Relaxed surfaces of ThGd2SiN2O4 (Cmc21)

Miller indices refer to the conventional cell with roughly a = 9.0 Å, b = 11.5 Å, c = 5.5 Å. A slab's termination, or an adsorbate's site, needn't be the most stable one. Unless it was free, the lattice is the bulk crystal's, which may come from another functional.

A (110) slab (8 Gd, 8 N, 16 O, 4 Si and 4 Th atoms), relaxed in r2SCAN:
40
Lattice="5.4116 0 0 0 7.3041 0 0 0 28.4277" pbc="T T F"
O 4.073 1.121 7.863
Th 2.704 6.477 8.068
O 3.917 4.671 8.278
O 1.339 4.811 8.38
Gd 2.605 2.923 8.808
N 1.276 0.77 9.067
Si 4.998 1.022 9.279
O 4.191 6.918 9.896
Gd 5.28 4.708 10.037
N 4.385 2.275 10.287
N 1.697 3.246 11.07
Gd 2.521 0.853 11.27
O 1.554 5.926 11.493
Si 2.35 4.508 12.035
N 4.03 4.741 12.225
Gd 5.236 2.688 12.644
O 3.951 0.788 13.026
O 1.245 0.955 13.177
Th 5.382 6.275 13.408
O 1.528 4.345 13.526
O 4.234 2.959 14.902
Th 2.676 1.029 15.02
O 3.951 6.349 15.251
O 1.245 6.516 15.401
Gd 2.531 4.616 15.784
N 1.325 2.563 16.203
Si 5.056 2.796 16.392
O 4.26 1.378 16.935
Gd 5.227 6.451 17.157
N 4.404 4.059 17.358
N 1.68 5.029 18.141
Gd 2.575 2.596 18.391
O 1.485 0.386 18.532
Si 2.293 6.282 19.148
N 3.983 6.534 19.361
Gd 5.311 4.381 19.62
O 4.046 2.493 20.047
O 1.212 2.633 20.15
Th 5.41 0.827 20.36
O 1.368 6.183 20.565

A (221) slab (16 Gd, 16 N, 32 O, 8 Si and 8 Th atoms), relaxed in r2SCAN with the first 36 atoms held:
80
Lattice="7.3041 0 0 1.7569 12.9385 0 0 0 26.826" pbc="T T F"
O 1.379 7.293 11.125
Gd 4.627 5.232 11.166
O 7.681 10.465 11.22
Si 6.265 11.427 11.219
O 0.782 0.401 11.267
Gd 6.442 8.274 11.461
Th 6.281 1.803 11.732
N 5.023 10.329 11.662
Th 1.023 4.944 11.875
N 4.746 -0.001 11.986
Si 2.796 7.676 12.006
Gd 2.619 11.165 11.985
Gd 2.677 1.269 12.279
O 6.347 6.146 12.373
O 4.337 3.166 12.487
O 0.958 2.74 12.635
O 2.968 6.181 12.823
N 2.558 8.983 13.085
O 6.522 8.485 13.741
N 4.038 12.171 13.789
Gd 4.627 9.759 14.132
O 8.684 11.82 14.09
O 5.925 2.054 14.185
Si 4.508 3.015 14.184
O 0.782 4.928 14.233
Gd 6.442 12.801 14.426
N 3.266 1.918 14.627
Th 6.281 6.33 14.697
Th 8.327 9.471 14.841
Gd 0.862 2.754 14.95
N 4.746 4.526 14.951
Si 2.796 12.203 14.972
Gd 2.677 5.796 15.245
O 6.347 10.673 15.338
O 4.337 7.693 15.453
O 8.262 7.266 15.601
O 8.27 12.325 7.826
N 4.283 2.964 8.149
O 7.748 6.095 8.245
O 1.346 2.776 8.269
Gd 4.613 0.696 8.391
O 2.506 8.794 8.366
Gd 6.36 3.839 8.475
Si 6.394 6.906 8.588
N 5.096 5.905 8.801
Th 8.146 10.262 8.757
Th 0.971 0.505 8.909
N 6.472 8.536 8.946
Si 2.828 3.121 9.032
Gd 2.672 6.622 8.97
O 6.385 1.585 9.423
Gd 4.377 9.638 9.417
O 6.087 11.562 9.528
O 2.733 11.191 9.659
O 2.902 1.589 9.886
N 2.586 4.484 10.091
O 6.518 3.968 10.7
N 4.028 7.667 10.812
O 2.964 10.675 15.706
N 0.788 0.521 16.086
O 4.853 0.086 16.67
N 2.336 3.777 16.688
O 6.929 3.44 16.922
Gd 2.926 1.32 17.206
O 5.902 6.628 17.159
Si 4.49 7.62 17.159
O 8.213 9.448 17.292
Gd 4.621 4.433 17.412
N 3.202 6.534 17.509
Th 6.338 10.891 17.706
Si 1.049 3.731 17.813
N 4.665 9.176 17.833
Th 6.542 1.13 17.861
Gd 1.017 7.147 17.868
Gd 2.849 10.701 17.957
O 4.669 2.381 18.215
O 4.512 12.104 18.206
O 1.17 2.234 18.57
O 8.264 11.931 18.653
N 0.773 5.108 18.765

A (350) slab (24 Gd, 24 N, 48 O, 12 Si and 12 Th atoms), relaxed in r2SCAN:
120
Lattice="5.4116 0 0 0 28.3599 0 0 0 28.7251" pbc="T T F"
N 1.568 23.308 8.023
O 3.903 27.259 8.015
Gd 2.505 25.466 8.139
O 1.324 27.412 8.129
Th 2.73 0.731 8.231
O 4.115 2.649 8.5
Si 0.055 23.196 8.624
N 4.445 24.437 9.134
O 4.862 21.774 9.173
N 1.316 2.022 9.591
Gd 5.278 26.872 9.708
O 3.923 6.021 9.818
Si 5.037 2.22 9.852
Gd 2.627 4.206 9.854
O 1.34 6.111 9.922
Gd 2.838 22.835 9.884
O 4.235 0.697 10.111
Th 2.693 7.828 10.09
N 1.788 25.238 10.344
O 4.055 9.735 10.367
N 4.424 3.189 11.131
O 1.622 19.079 11.149
N 1.248 9.089 11.445
Th 0.076 20.443 11.403
O 1.663 27.714 11.425
Gd 5.297 5.635 11.508
O 3.877 13.045 11.606
O 1.387 22.349 11.608
Si 2.453 26.209 11.587
Gd 2.578 1.597 11.732
Si 4.972 9.294 11.726
Gd 2.561 11.256 11.714
O 1.292 13.156 11.768
Th 2.663 14.853 11.818
O 4.096 22.412 11.768
N 4.144 26.308 11.802
Gd 0.02 24.234 11.916
O 4.176 7.771 11.965
N 1.746 3.962 12.102
O 4.069 16.802 12.089
N 4.35 10.26 13.001
O 1.634 25.679 12.991
O 1.588 6.429 13.248
N 1.251 16.133 13.18
Gd 2.47 18.273 13.172
O 3.974 20.022 13.168
Gd 5.228 12.632 13.345
Th 0.047 27.586 13.336
O 4.014 1.049 13.409
Si 2.39 4.918 13.376
Si 4.974 16.342 13.449
Gd 5.3 3.018 13.503
O 1.215 20.297 13.493
O 1.311 1.194 13.613
Gd 2.499 8.715 13.626
Th 2.736 22 13.571
N 4.062 5.058 13.689
O 4.156 14.838 13.692
N 1.684 11.013 14.008
O 4.276 24.034 13.985
O 1.57 4.322 14.741
N 4.39 17.342 14.717
O 1.45 13.517 15.033
N 1.356 23.297 15.036
Gd 5.205 19.64 15.099
O 4.017 27.161 15.113
Th 0.03 6.355 15.155
O 3.921 8.058 15.232
Gd 2.594 25.338 15.223
Si 2.268 12.013 15.276
Si 5.096 23.438 15.349
O 1.308 27.306 15.316
Th 2.752 0.77 15.39
Gd 2.522 15.724 15.38
N 3.957 12.223 15.546
O 4.294 21.926 15.477
O 1.268 8.333 15.558
Gd 5.176 10.083 15.552
O 4.34 2.676 15.734
N 1.644 18.095 15.724
O 1.363 11.554 16.636
N 4.452 24.393 16.623
Gd 2.725 4.122 16.811
O 1.47 20.585 16.76
N 1.438 2.047 16.923
Th 5.369 13.503 16.907
O 1.39 5.944 16.958
O 3.997 15.2 16.957
Gd 5.267 17.1 17.011
Si 2.267 19.061 16.999
Gd 5.284 26.759 16.993
Si 5.158 2.147 17.138
O 4.093 6.007 17.117
O 1.171 15.311 17.119
Gd 2.591 22.72 17.218
O 4.369 0.641 17.3
Th 2.782 7.913 17.323
N 3.953 19.266 17.28
O 4.328 9.276 17.576
N 1.718 25.166 17.594
N 4.494 3.118 18.381
O 1.349 18.62 18.357
Th 5.398 20.528 18.635
O 1.53 27.659 18.615
Gd 0.132 5.522 18.841
O 4.046 22.245 18.804
O 1.217 22.334 18.907
Gd 5.333 24.149 18.872
Si 2.332 26.136 18.873
Gd 2.572 1.483 19.017
N 4.022 26.334 19.135
N 1.739 3.92 19.59
O 2.156 6.582 19.553
Si 2.761 5.16 20.102
O 1.409 25.707 20.226
Th 0.024 27.624 20.494
O 4.03 0.944 20.597
Gd 5.211 2.89 20.586
O 1.197 1.096 20.711
N 4.273 5.048 20.702
